Relaxed structures from a DFT study of gaseous SnMe3(SiH3); name: trimethyl(silyl)tin

They can include metastable forms and fragments. An ion may have rearranged or come apart. Learned potentials proposed many of the starting structures.

The cation of SnMe3(SiH3) (3 C, 12 H, 1 Si and 1 Sn atoms, charge +1, doublet), relaxed in ωB97X-D3(BJ):
17
pbc="F F F"
Sn 0.094 -0.204 -0.427
C 0.48 1.575 -1.497
H 0.716 1.298 -2.537
H 1.341 2.107 -1.072
H -0.404 2.227 -1.5
C 1.737 -1.388 0.17
H 2.555 -0.759 0.546
H 1.436 -2.113 0.938
H 2.094 -1.939 -0.714
C -1.774 -1.15 -0.699
H -1.745 -1.684 -1.662
H -1.962 -1.88 0.1
H -2.586 -0.41 -0.732
Si -0.455 0.992 2.087
H 0.82 1.69 2.347
H -0.733 -0.202 2.91
H -1.613 1.84 1.741

The anion of SnMe3(SiH3) (3 C, 12 H, 1 Si and 1 Sn atoms, charge -1, doublet), relaxed in ωB97X-D3(BJ):
17
pbc="F F F"
Sn 0.114 -0.333 0.233
C -1.833 0.051 -0.686
H -2.631 -0.535 -0.199
H -1.804 -0.227 -1.754
H -2.096 1.119 -0.606
C 1.381 0.907 -1.048
H 1.273 0.591 -2.1
H 2.445 0.817 -0.77
H 1.095 1.968 -0.967
C 0.512 -2.278 -0.819
H -0.169 -3.064 -0.452
H 0.352 -2.139 -1.904
H 1.551 -2.606 -0.648
Si -0.064 1.288 2.444
H -0.999 0.553 3.372
H -0.402 2.751 2.782
H 1.275 1.136 3.122
